Relaxed structures: P42/mnm CoF2(101) on Pnma Cs2S(101)

3 cells of CoF2(101) on 1 of Cs2S(101), with [10-1] along [010]; the film is strained by −3.4% and −4.7% in the plane and +4.7% along its normal. The learned potential PET-MAD placed the film on the substrate, for up to three pairs of terminations. DFT then relaxed up to 6 Å on each side of the interface, with the rest of the substrate held and the rest of the film rigid, and the same atoms of each slab alone.

The interface (42 Co, 24 Cs, 84 F and 12 S atoms), relaxed in r2SCAN+rVV10:
162
Lattice="5.354 0 0 0 13.4236 0 0 0 53.76" pbc="T T F"
Cs 4.005 7.975 6.654
Cs 1.339 12.858 8.033
S 4.015 10.863 8.175
Cs 4.006 2.938 8.998
S 4.016 6.246 9.382
Cs 1.337 8.977 9.442
S 1.331 1.756 10.953
Cs 4.018 12.289 11.248
Cs 1.339 5.295 11.392
Cs 4.02 8.243 12.129
S 1.339 10.292 12.591
Cs 4.016 2.684 13.057
Cs 1.339 13.346 14.048
S 4.016 5.737 14.515
Cs 1.339 7.811 15.005
Cs 4.016 10.779 15.518
Cs 1.339 3.79 15.858
S 4.016 0.825 15.978
S 1.339 9.861 17.698
Cs 4.016 6.896 17.818
Cs 1.339 13.331 18.159
Cs 4.016 2.875 18.671
S 1.339 4.949 19.161
Cs 4.016 10.764 19.628
Cs 1.339 8.003 20.619
S 3.994 0.378 20.923
Cs 1.317 2.366 21.502
Cs 4.03 5.446 22.167
S 4.022 8.905 22.63
Cs 1.321 11.68 22.618
Cs 3.972 1.745 24.146
S 1.361 4.494 24.081
Cs 1.364 7.84 24.73
S 1.315 0.009 25.489
Cs 3.994 12.021 26.835
Cs 1.132 2.999 26.959
F 5 0.641 28.986
F 2.342 1.175 29.02
F 4.915 4.986 28.984
F 2.251 5.689 28.977
F 4.934 9.467 28.966
F 2.261 10.129 28.96
Co 1.192 13.257 29.845
Co 3.868 1.911 29.93
Co 1.15 4.415 29.944
Co 3.838 6.351 29.866
Co 1.162 8.801 29.865
Co 3.825 10.755 29.921
F 2.844 3.47 30.626
F 0.19 7.219 30.591
F 2.864 7.932 30.599
F 0.158 11.713 30.585
F 2.851 12.356 30.611
F 0.182 2.818 30.655
F 1.261 0.522 31.775
F 3.939 1.217 31.823
F 3.925 5.697 31.794
F 1.244 9.475 31.783
F 3.929 10.162 31.838
F 1.256 5.009 31.858
Co 0.262 1.996 32.598
Co 2.935 4.213 32.603
Co 0.228 6.489 32.599
Co 2.902 8.684 32.596
Co 0.248 10.96 32.587
Co 2.92 13.158 32.587
F 1.886 2.796 33.438
F 4.562 3.411 33.438
F 1.85 7.287 33.443
F 4.527 7.888 33.437
F 1.871 11.751 33.431
F 4.548 12.366 33.432
F 3.009 0.612 34.492
F 0.33 1.13 34.492
F 3.009 5.086 34.492
F 0.33 5.605 34.492
F 3.009 9.561 34.492
F 0.33 10.079 34.492
Co 1.932 1.989 35.342
Co 4.609 4.226 35.34
Co 1.932 6.464 35.342
Co 4.609 8.7 35.34
Co 1.932 10.938 35.342
Co 4.609 13.175 35.34
F 3.532 2.85 36.192
F 0.854 3.368 36.191
F 3.532 7.325 36.192
F 0.854 7.842 36.191
F 3.532 11.799 36.192
F 0.854 12.317 36.191
F 4.723 0.612 37.236
F 2.044 1.13 37.235
F 4.723 5.086 37.236
F 2.044 5.605 37.235
F 4.723 9.561 37.236
F 2.044 10.079 37.235
Co 3.646 1.989 38.085
Co 0.97 4.226 38.084
Co 3.646 6.464 38.085
Co 0.97 8.7 38.084
Co 3.646 10.938 38.085
Co 0.97 13.175 38.084
F 5.247 2.85 38.936
F 2.569 3.368 38.934
F 5.247 7.325 38.936
F 2.569 7.842 38.934
F 5.247 11.799 38.936
F 2.569 12.317 38.934
F 1.084 0.612 39.979
F 3.758 1.13 39.979
F 1.084 5.086 39.979
F 3.758 5.605 39.979
F 1.084 9.561 39.979
F 3.758 10.079 39.979
Co 0.007 1.989 40.829
Co 2.684 4.226 40.827
Co 0.007 6.464 40.829
Co 2.684 8.7 40.827
Co 0.007 10.938 40.829
Co 2.684 13.175 40.827
F 1.607 2.85 41.679
F 4.283 3.368 41.678
F 1.607 7.325 41.679
F 4.283 7.842 41.678
F 1.607 11.799 41.679
F 4.283 12.317 41.678
F 2.704 0.574 42.732
F 0.025 1.17 42.733
F 2.704 5.048 42.732
F 0.025 5.645 42.733
F 2.704 9.523 42.732
F 0.025 10.119 42.733
Co 1.634 1.964 43.579
Co 4.31 4.254 43.579
Co 1.634 6.438 43.579
Co 4.31 8.728 43.579
Co 1.634 10.913 43.579
Co 4.31 13.203 43.579
F 3.309 2.755 44.329
F 0.627 3.458 44.329
F 3.309 7.229 44.329
F 0.627 7.932 44.329
F 3.309 11.704 44.329
F 0.627 12.407 44.329
F 4.336 0.53 45.535
F 1.659 1.212 45.535
F 4.336 5.004 45.535
F 1.659 5.686 45.535
F 4.336 9.479 45.535
F 1.659 10.161 45.535
Co 3.319 2.119 46.259
Co 0.642 4.094 46.258
Co 3.319 6.593 46.259
Co 0.642 8.569 46.258
Co 3.319 11.068 46.259
Co 0.642 13.043 46.258
F 4.932 2.711 47.091
F 2.257 3.503 47.092
F 4.932 7.186 47.091
F 2.257 7.978 47.092
F 4.932 11.66 47.091
F 2.257 12.452 47.092

The strained slab of P42/mnm CoF2(101) alone (42 Co and 84 F atoms), relaxed in r2SCAN+rVV10:
126
Lattice="5.354 0 0 0 13.4236 0 0 0 32" pbc="T T F"
F 4.967 0.502 6.986
F 2.29 1.247 6.987
F 4.966 4.975 6.987
F 2.289 5.72 6.987
F 4.965 9.449 6.987
F 2.288 10.197 6.988
Co 3.901 1.883 7.807
Co 1.224 4.338 7.806
Co 3.9 6.358 7.806
Co 1.223 8.814 7.807
Co 3.9 10.833 7.806
Co 1.223 13.289 7.807
F 0.22 7.246 8.55
F 0.22 2.772 8.551
F 2.897 3.449 8.552
F 2.896 7.924 8.551
F 0.22 11.722 8.55
F 2.897 12.4 8.55
F 1.248 0.515 9.745
F 3.925 1.231 9.743
F 1.248 4.989 9.743
F 3.924 5.706 9.743
F 1.25 9.464 9.743
F 3.925 10.179 9.742
Co 0.242 2.008 10.511
Co 2.919 4.213 10.511
Co 0.243 6.482 10.51
Co 2.92 8.686 10.511
Co 0.243 10.957 10.51
Co 2.919 13.161 10.51
F 1.852 2.811 11.358
F 4.529 3.41 11.356
F 1.852 7.284 11.358
F 4.53 7.883 11.357
F 1.853 11.759 11.358
F 4.529 12.358 11.356
F 2.953 0.613 12.405
F 0.274 1.132 12.405
F 2.953 5.088 12.405
F 0.274 5.606 12.405
F 2.953 9.562 12.405
F 0.274 10.081 12.405
Co 1.876 1.991 13.254
Co 4.553 4.228 13.253
Co 1.876 6.465 13.254
Co 4.553 8.702 13.253
Co 1.876 10.94 13.254
Co 4.553 13.177 13.253
F 3.476 2.852 14.105
F 0.798 3.369 14.103
F 3.476 7.326 14.105
F 0.798 7.844 14.103
F 3.476 11.801 14.105
F 0.798 12.318 14.103
F 4.667 0.613 15.148
F 1.988 1.132 15.148
F 4.667 5.088 15.148
F 1.988 5.606 15.148
F 4.667 9.562 15.148
F 1.988 10.081 15.148
Co 3.59 1.991 15.998
Co 0.914 4.228 15.996
Co 3.59 6.465 15.998
Co 0.914 8.702 15.996
Co 3.59 10.94 15.998
Co 0.914 13.177 15.996
F 5.191 2.852 16.848
F 2.513 3.369 16.847
F 5.191 7.326 16.848
F 2.513 7.844 16.847
F 5.191 11.801 16.848
F 2.513 12.318 16.847
F 1.028 0.613 17.892
F 3.703 1.132 17.891
F 1.028 5.088 17.892
F 3.703 5.606 17.891
F 1.028 9.562 17.892
F 3.703 10.081 17.891
Co 5.305 1.991 18.741
Co 2.628 4.228 18.74
Co 5.305 6.465 18.741
Co 2.628 8.702 18.74
Co 5.305 10.94 18.741
Co 2.628 13.177 18.74
F 1.551 2.852 19.592
F 4.227 3.369 19.59
F 1.551 7.326 19.592
F 4.227 7.844 19.59
F 1.551 11.801 19.592
F 4.227 12.318 19.59
F 2.648 0.575 20.644
F 5.323 1.172 20.645
F 2.648 5.05 20.644
F 5.323 5.646 20.645
F 2.648 9.524 20.644
F 5.323 10.121 20.645
Co 1.578 1.965 21.491
Co 4.254 4.255 21.492
Co 1.578 6.44 21.491
Co 4.254 8.73 21.492
Co 1.578 10.914 21.491
Co 4.254 13.204 21.492
F 3.253 2.756 22.242
F 0.571 3.459 22.241
F 3.253 7.231 22.242
F 0.571 7.934 22.241
F 3.253 11.705 22.242
F 0.571 12.408 22.241
F 4.28 0.531 23.448
F 1.603 1.213 23.448
F 4.28 5.006 23.448
F 1.603 5.688 23.448
F 4.28 9.48 23.448
F 1.603 10.162 23.448
Co 3.263 2.12 24.172
Co 0.586 4.096 24.171
Co 3.263 6.595 24.172
Co 0.586 8.57 24.171
Co 3.263 11.069 24.172
Co 0.586 13.045 24.171
F 4.876 2.713 25.003
F 2.201 3.505 25.004
F 4.876 7.187 25.003
F 2.201 7.979 25.004
F 4.876 11.662 25.003
F 2.201 12.454 25.004

The interface (42 Co, 24 Cs, 84 F and 12 S atoms), relaxed in r2SCAN+rVV10:
162
Lattice="5.354 0 0 0 13.4236 0 0 0 56" pbc="T T F"
Cs 3.983 7.417 7.169
S 1.305 6.746 9.051
Cs 4.017 3.935 9.357
Cs 4.015 13.295 10.096
S 1.328 2.057 10.713
Cs 4.008 8.142 11.113
Cs 1.34 5.18 12.143
S 4.013 11.073 12.709
Cs 1.338 13.075 13.123
Cs 4.019 2.621 13.637
Cs 1.339 9.133 13.951
S 4.016 6.168 14.071
S 1.339 1.781 15.791
Cs 4.016 12.239 15.911
Cs 1.339 5.251 16.251
Cs 4.016 8.218 16.764
S 1.339 10.292 17.254
Cs 4.016 2.684 17.721
Cs 1.339 13.346 18.712
S 4.016 5.737 19.178
Cs 1.339 7.811 19.669
Cs 4.016 10.779 20.181
Cs 1.339 3.79 20.522
S 4.016 0.825 20.642
S 1.339 9.861 22.361
Cs 3.924 6.824 22.524
Cs 1.33 13.391 22.955
Cs 3.987 2.854 23.462
S 1.297 4.814 23.738
Cs 4.037 10.852 24.326
Cs 1.141 7.806 25.189
S 4.085 0.476 25.88
Cs 1.346 2.546 26.727
S 3.707 8.975 27.073
Cs 1.924 11.912 27.701
Cs 0.997 8.223 28.881
F 0.185 1.643 30.691
F 2.844 2.358 30.698
F 0.244 10.703 30.66
F 2.878 11.332 30.705
F 0.164 6.075 30.796
F 2.844 6.735 30.758
Co 1.769 1.018 31.606
Co 4.439 2.963 31.605
Co 1.766 5.389 31.646
Co 4.405 7.453 31.646
Co 1.776 10.011 31.64
Co 4.466 11.994 31.586
F 3.464 0.128 32.326
F 0.782 3.83 32.347
F 0.751 8.405 32.31
F 3.434 9.053 32.335
F 0.797 12.855 32.341
F 3.464 4.535 32.373
F 1.835 1.629 33.545
F 4.516 2.332 33.536
F 1.854 6.127 33.532
F 4.529 11.296 33.501
F 4.529 6.827 33.562
F 1.849 10.599 33.565
Co 3.51 0.858 34.322
Co 0.832 3.114 34.329
Co 3.52 5.333 34.329
Co 0.854 7.619 34.309
Co 3.531 9.818 34.317
Co 0.834 12.085 34.322
F 5.133 0.062 35.165
F 2.458 3.927 35.163
F 5.143 4.532 35.167
F 2.48 8.405 35.16
F 5.157 9.024 35.156
F 2.463 12.875 35.166
F 3.606 1.738 36.219
F 0.927 2.257 36.218
F 3.606 6.213 36.219
F 0.927 6.731 36.218
F 3.606 10.687 36.219
F 0.927 11.206 36.218
Co 5.207 0.878 37.067
Co 2.53 3.116 37.068
Co 5.207 5.353 37.067
Co 2.53 7.59 37.068
Co 5.207 9.827 37.067
Co 2.53 12.065 37.068
F 1.452 0.02 37.917
F 4.13 3.977 37.919
F 1.452 4.494 37.917
F 4.13 8.451 37.919
F 1.452 8.969 37.917
F 4.13 12.926 37.919
F 5.321 1.738 38.962
F 2.642 2.257 38.962
F 5.321 6.213 38.962
F 2.642 6.731 38.962
F 5.321 10.687 38.962
F 2.642 11.206 38.962
Co 1.567 0.878 39.81
Co 4.244 3.116 39.812
Co 1.567 5.353 39.81
Co 4.244 7.59 39.812
Co 1.567 9.827 39.81
Co 4.244 12.065 39.812
F 3.166 0.02 40.661
F 0.49 3.977 40.662
F 3.166 4.494 40.661
F 0.49 8.451 40.662
F 3.166 8.969 40.661
F 0.49 12.926 40.662
F 1.681 1.738 41.706
F 4.356 2.257 41.705
F 1.681 6.213 41.706
F 4.356 6.731 41.705
F 1.681 10.687 41.706
F 4.356 11.206 41.705
Co 3.282 0.878 42.554
Co 0.604 3.116 42.555
Co 3.282 5.353 42.554
Co 0.604 7.59 42.555
Co 3.282 9.827 42.554
Co 0.604 12.065 42.555
F 4.881 0.02 43.404
F 2.205 3.977 43.406
F 4.881 4.494 43.404
F 2.205 8.451 43.406
F 4.881 8.969 43.404
F 2.205 12.926 43.406
F 3.301 1.7 44.458
F 0.623 2.297 44.459
F 3.301 6.175 44.458
F 0.623 6.771 44.459
F 3.301 10.649 44.458
F 0.623 11.246 44.459
Co 4.907 0.906 45.306
Co 2.232 3.09 45.305
Co 4.907 5.38 45.306
Co 2.232 7.565 45.305
Co 4.907 9.855 45.306
Co 2.232 12.039 45.305
F 1.225 0.11 46.055
F 3.906 3.881 46.056
F 1.225 4.584 46.055
F 3.906 8.356 46.056
F 1.225 9.059 46.055
F 3.906 12.83 46.056
F 4.933 1.656 47.261
F 2.257 2.338 47.262
F 4.933 6.131 47.261
F 2.257 6.813 47.262
F 4.933 10.605 47.261
F 2.257 11.287 47.262
Co 1.24 0.746 47.985
Co 3.917 3.245 47.986
Co 1.24 5.221 47.985
Co 3.917 7.72 47.986
Co 1.24 9.695 47.985
Co 3.917 12.194 47.986
F 2.855 0.155 48.818
F 0.176 3.838 48.817
F 2.855 4.63 48.818
F 0.176 8.312 48.817
F 2.855 9.104 48.818
F 0.176 12.787 48.817

The slab of Pnma Cs2S(101) alone (24 Cs and 12 S atoms), relaxed in r2SCAN+rVV10:
36
Lattice="5.354 0 0 0 13.4236 0 0 0 35.84" pbc="T T F"
Cs 3.983 7.417 6.854
S 1.305 6.746 8.737
Cs 4.017 3.935 9.042
Cs 4.015 13.295 9.782
S 1.328 2.057 10.398
Cs 4.008 8.142 10.799
Cs 1.34 5.18 11.829
S 4.013 11.073 12.395
Cs 1.338 13.075 12.808
Cs 4.019 2.621 13.323
Cs 1.339 9.133 13.636
S 4.016 6.168 13.757
S 1.339 1.781 15.476
Cs 4.016 12.239 15.597
Cs 1.339 5.251 15.937
Cs 4.016 8.218 16.449
S 1.339 10.292 16.94
Cs 4.016 2.684 17.406
Cs 1.339 13.346 18.398
S 4.016 5.737 18.864
Cs 1.339 7.811 19.355
Cs 4.016 10.779 19.867
Cs 1.339 3.79 20.207
S 4.016 0.825 20.328
S 1.339 9.861 22.047
Cs 4.014 6.904 22.149
Cs 1.339 13.408 22.463
Cs 4.016 2.974 22.969
S 1.338 4.981 23.407
Cs 4.016 10.859 23.95
Cs 1.334 7.915 24.99
S 4.016 0.571 25.4
Cs 1.337 2.729 25.942
Cs 1.347 12.115 26.682
S 4 9.324 27.099
Cs 1.321 8.661 28.873
